Relaxed structures from a DFT study of CH3F adsorbed on Rh(111)

They can include metastable forms and reference structures, such as a clean host or a free molecule. Learned potentials proposed many of the starting structures, and made any amorphous part.

A slab (CFH3Rh64), relaxed in rev-vdW-DF2 with the first 32 atoms held:
69
Lattice="10.7803 0 0 -5.3901 9.336 0 0 0 25" pbc="T T F"
Rh 0 1.556 6
Rh 2.695 1.556 6
Rh 5.39 1.556 6
Rh 8.085 1.556 6
Rh -1.347 3.89 6
Rh 1.347 3.89 6
Rh 4.043 3.89 6
Rh 6.738 3.89 6
Rh -2.695 6.224 6
Rh 0 6.224 6
Rh 2.695 6.224 6
Rh 5.39 6.224 6
Rh -4.043 8.558 6
Rh -1.348 8.558 6
Rh 1.348 8.558 6
Rh 4.043 8.558 6
Rh 1.347 0.778 8.2
Rh 4.043 0.778 8.2
Rh 6.738 0.778 8.2
Rh 9.433 0.778 8.2
Rh 0 3.112 8.2
Rh 2.695 3.112 8.2
Rh 5.39 3.112 8.2
Rh 8.085 3.112 8.2
Rh -1.347 5.446 8.2
Rh 1.347 5.446 8.2
Rh 4.043 5.446 8.2
Rh 6.738 5.446 8.2
Rh -2.695 7.78 8.2
Rh 0 7.78 8.2
Rh 2.695 7.78 8.2
Rh 5.39 7.78 8.2
Rh 2.689 0.004 10.364
Rh 5.385 0.004 10.364
Rh 8.08 0.003 10.366
Rh 10.774 0.003 10.364
Rh 1.342 2.338 10.366
Rh 4.037 2.337 10.367
Rh 6.732 2.337 10.365
Rh 9.427 2.337 10.366
Rh -0.006 4.671 10.366
Rh 2.689 4.671 10.367
Rh 5.385 4.672 10.366
Rh 8.079 4.673 10.372
Rh -1.356 7.003 10.372
Rh 1.342 7.006 10.365
Rh 4.037 7.005 10.365
Rh 6.735 7.004 10.372
Rh -0.008 1.56 12.532
Rh 2.688 1.561 12.533
Rh 5.382 1.56 12.533
Rh 8.077 1.56 12.533
Rh -1.351 3.89 12.53
Rh 1.341 3.894 12.533
Rh 4.034 3.894 12.533
Rh 6.727 3.89 12.529
Rh -0.001 6.228 12.529
Rh 2.687 6.229 12.532
Rh 5.376 6.228 12.53
Rh -4.053 8.569 12.527
Rh -1.352 8.568 12.527
Rh 1.34 8.563 12.533
Rh 4.035 8.563 12.532
Rh -2.703 6.229 12.556
F -2.703 6.186 15.161
H -1.556 7.839 15.521
H -3.344 8.065 15.649
C -2.501 7.395 15.867
H -2.454 7.148 16.935

A slab (CFH3Rh64), relaxed in rev-vdW-DF2 with the first 32 atoms held:
69
Lattice="10.7803 0 0 -5.3901 9.336 0 0 0 25" pbc="T T F"
Rh 0 1.556 6
Rh 2.695 1.556 6
Rh 5.39 1.556 6
Rh 8.085 1.556 6
Rh -1.347 3.89 6
Rh 1.347 3.89 6
Rh 4.043 3.89 6
Rh 6.738 3.89 6
Rh -2.695 6.224 6
Rh 0 6.224 6
Rh 2.695 6.224 6
Rh 5.39 6.224 6
Rh -4.043 8.558 6
Rh -1.348 8.558 6
Rh 1.348 8.558 6
Rh 4.043 8.558 6
Rh 1.347 0.778 8.2
Rh 4.043 0.778 8.2
Rh 6.738 0.778 8.2
Rh 9.433 0.778 8.2
Rh 0 3.112 8.2
Rh 2.695 3.112 8.2
Rh 5.39 3.112 8.2
Rh 8.085 3.112 8.2
Rh -1.347 5.446 8.2
Rh 1.347 5.446 8.2
Rh 4.043 5.446 8.2
Rh 6.738 5.446 8.2
Rh -2.695 7.78 8.2
Rh 0 7.78 8.2
Rh 2.695 7.78 8.2
Rh 5.39 7.78 8.2
Rh 2.689 0.003 10.366
Rh 5.384 0.003 10.364
Rh 8.08 0.003 10.366
Rh 10.775 0.003 10.365
Rh 1.342 2.337 10.365
Rh 4.037 2.337 10.365
Rh 6.732 2.337 10.367
Rh 9.427 2.337 10.367
Rh -0.006 4.671 10.366
Rh 2.689 4.674 10.373
Rh 5.384 4.672 10.366
Rh 8.079 4.671 10.367
Rh -1.354 7.006 10.364
Rh 1.344 7.004 10.371
Rh 4.035 7.004 10.372
Rh 6.732 7.005 10.366
Rh -0.008 1.56 12.533
Rh 2.687 1.56 12.533
Rh 5.382 1.56 12.532
Rh 8.077 1.561 12.534
Rh -1.356 3.894 12.534
Rh 1.336 3.89 12.53
Rh 4.038 3.889 12.53
Rh 6.731 3.894 12.534
Rh -2.702 6.229 12.532
Rh -0.015 6.227 12.528
Rh 5.389 6.228 12.53
Rh -4.05 8.563 12.533
Rh -1.355 8.562 12.532
Rh 1.337 8.569 12.528
Rh 4.037 8.568 12.53
Rh 2.688 6.228 12.555
F 2.712 6.216 15.167
H 0.72 6.314 15.608
H 1.609 7.886 15.576
C 1.653 6.829 15.876
H 1.872 6.728 16.946

A slab (CFH3Rh64), relaxed in rev-vdW-DF2 with the first 32 atoms held:
69
Lattice="10.7803 0 0 -5.3901 9.336 0 0 0 25" pbc="T T F"
Rh 0 1.556 6
Rh 2.695 1.556 6
Rh 5.39 1.556 6
Rh 8.085 1.556 6
Rh -1.347 3.89 6
Rh 1.347 3.89 6
Rh 4.043 3.89 6
Rh 6.738 3.89 6
Rh -2.695 6.224 6
Rh 0 6.224 6
Rh 2.695 6.224 6
Rh 5.39 6.224 6
Rh -4.043 8.558 6
Rh -1.348 8.558 6
Rh 1.348 8.558 6
Rh 4.043 8.558 6
Rh 1.347 0.778 8.2
Rh 4.043 0.778 8.2
Rh 6.738 0.778 8.2
Rh 9.433 0.778 8.2
Rh 0 3.112 8.2
Rh 2.695 3.112 8.2
Rh 5.39 3.112 8.2
Rh 8.085 3.112 8.2
Rh -1.347 5.446 8.2
Rh 1.347 5.446 8.2
Rh 4.043 5.446 8.2
Rh 6.738 5.446 8.2
Rh -2.695 7.78 8.2
Rh 0 7.78 8.2
Rh 2.695 7.78 8.2
Rh 5.39 7.78 8.2
Rh 2.689 0.006 10.372
Rh 5.384 0.004 10.366
Rh 8.079 0.003 10.367
Rh 10.775 0.004 10.365
Rh 1.344 2.336 10.372
Rh 4.035 2.336 10.373
Rh 6.732 2.338 10.365
Rh 9.427 2.337 10.365
Rh -0.006 4.671 10.365
Rh 2.689 4.671 10.366
Rh 5.385 4.671 10.365
Rh 8.08 4.671 10.366
Rh -1.354 7.005 10.364
Rh 1.342 7.006 10.366
Rh 4.037 7.006 10.367
Rh 6.732 7.004 10.364
Rh -0.014 1.559 12.53
Rh 5.389 1.56 12.53
Rh 8.077 1.561 12.532
Rh -1.356 3.895 12.532
Rh 1.337 3.901 12.53
Rh 4.037 3.9 12.529
Rh 6.73 3.895 12.533
Rh -2.703 6.229 12.532
Rh -0.009 6.229 12.532
Rh 2.687 6.23 12.533
Rh 5.383 6.229 12.533
Rh -4.054 8.557 12.527
Rh -1.351 8.557 12.527
Rh 1.34 8.562 12.534
Rh 4.035 8.562 12.534
Rh 2.687 1.561 12.556
F 2.676 1.616 15.159
H -3.563 9.143 15.591
H -1.758 9.194 15.574
C 2.717 0.391 15.866
H 2.72 0.63 16.936

A slab (CFH3Rh64), relaxed in rev-vdW-DF2 with the first 32 atoms held:
69
Lattice="10.7803 0 0 -5.3901 9.336 0 0 0 25" pbc="T T F"
Rh 0 1.556 6
Rh 2.695 1.556 6
Rh 5.39 1.556 6
Rh 8.085 1.556 6
Rh -1.347 3.89 6
Rh 1.347 3.89 6
Rh 4.043 3.89 6
Rh 6.738 3.89 6
Rh -2.695 6.224 6
Rh 0 6.224 6
Rh 2.695 6.224 6
Rh 5.39 6.224 6
Rh -4.043 8.558 6
Rh -1.348 8.558 6
Rh 1.348 8.558 6
Rh 4.043 8.558 6
Rh 1.347 0.778 8.2
Rh 4.043 0.778 8.2
Rh 6.738 0.778 8.2
Rh 9.433 0.778 8.2
Rh 0 3.112 8.2
Rh 2.695 3.112 8.2
Rh 5.39 3.112 8.2
Rh 8.085 3.112 8.2
Rh -1.347 5.446 8.2
Rh 1.347 5.446 8.2
Rh 4.043 5.446 8.2
Rh 6.738 5.446 8.2
Rh -2.695 7.78 8.2
Rh 0 7.78 8.2
Rh 2.695 7.78 8.2
Rh 5.39 7.78 8.2
Rh 2.689 0.003 10.367
Rh 5.385 0.004 10.366
Rh 8.08 0.006 10.373
Rh 10.774 0.003 10.365
Rh 1.342 2.338 10.364
Rh 4.037 2.337 10.365
Rh 6.734 2.336 10.373
Rh 9.424 2.336 10.372
Rh -0.005 4.672 10.364
Rh 2.69 4.671 10.366
Rh 5.384 4.671 10.365
Rh 8.079 4.671 10.365
Rh -1.354 7.006 10.367
Rh 1.342 7.005 10.365
Rh 4.037 7.005 10.365
Rh 6.732 7.006 10.367
Rh 0 1.56 12.527
Rh 2.687 1.561 12.532
Rh 5.376 1.56 12.53
Rh -1.353 3.901 12.527
Rh 1.339 3.894 12.532
Rh 4.034 3.895 12.532
Rh 6.728 3.901 12.53
Rh -2.703 6.229 12.534
Rh -0.008 6.228 12.533
Rh 2.687 6.228 12.532
Rh 5.382 6.228 12.532
Rh -4.05 8.562 12.534
Rh -1.356 8.562 12.533
Rh 1.337 8.558 12.529
Rh 4.039 8.557 12.53
Rh 8.077 1.56 12.556
F 8.046 1.533 15.159
H -0.725 1.602 15.531
H -1.607 3.177 15.611
C 9.134 2.107 15.858
H 8.955 1.951 16.929

A slab (CFH3Rh64), relaxed in rev-vdW-DF2 with the first 32 atoms held:
69
Lattice="10.7803 0 0 -5.3901 9.336 0 0 0 25" pbc="T T F"
Rh 0 1.556 6
Rh 2.695 1.556 6
Rh 5.39 1.556 6
Rh 8.085 1.556 6
Rh -1.347 3.89 6
Rh 1.347 3.89 6
Rh 4.043 3.89 6
Rh 6.738 3.89 6
Rh -2.695 6.224 6
Rh 0 6.224 6
Rh 2.695 6.224 6
Rh 5.39 6.224 6
Rh -4.043 8.558 6
Rh -1.348 8.558 6
Rh 1.348 8.558 6
Rh 4.043 8.558 6
Rh 1.347 0.778 8.2
Rh 4.043 0.778 8.2
Rh 6.738 0.778 8.2
Rh 9.433 0.778 8.2
Rh 0 3.112 8.2
Rh 2.695 3.112 8.2
Rh 5.39 3.112 8.2
Rh 8.085 3.112 8.2
Rh -1.347 5.446 8.2
Rh 1.347 5.446 8.2
Rh 4.043 5.446 8.2
Rh 6.738 5.446 8.2
Rh -2.695 7.78 8.2
Rh 0 7.78 8.2
Rh 2.695 7.78 8.2
Rh 5.39 7.78 8.2
Rh 2.689 0.004 10.366
Rh 5.384 0.004 10.367
Rh 8.08 0.003 10.364
Rh 10.774 0.003 10.364
Rh 1.341 2.338 10.365
Rh 4.037 2.337 10.367
Rh 6.732 2.338 10.365
Rh 9.427 2.34 10.372
Rh -0.008 4.67 10.373
Rh 2.689 4.672 10.365
Rh 5.385 4.671 10.365
Rh 8.082 4.67 10.372
Rh -1.353 7.005 10.366
Rh 1.342 7.005 10.365
Rh 4.037 7.005 10.366
Rh 6.732 7.005 10.365
Rh -0.003 1.554 12.527
Rh 2.688 1.56 12.534
Rh 5.382 1.56 12.533
Rh 8.073 1.555 12.527
Rh 1.347 3.894 12.529
Rh 4.035 3.895 12.532
Rh 6.724 3.893 12.53
Rh -2.705 6.235 12.53
Rh -0.005 6.233 12.529
Rh 2.688 6.229 12.532
Rh 5.382 6.229 12.532
Rh -4.051 8.563 12.532
Rh -1.355 8.563 12.533
Rh 1.34 8.563 12.533
Rh 4.035 8.563 12.532
Rh -1.355 3.895 12.556
F -1.358 3.938 15.158
H -0.179 2.306 15.514
H 8.818 2.046 15.643
C -1.132 2.732 15.862
H -1.089 2.978 16.93
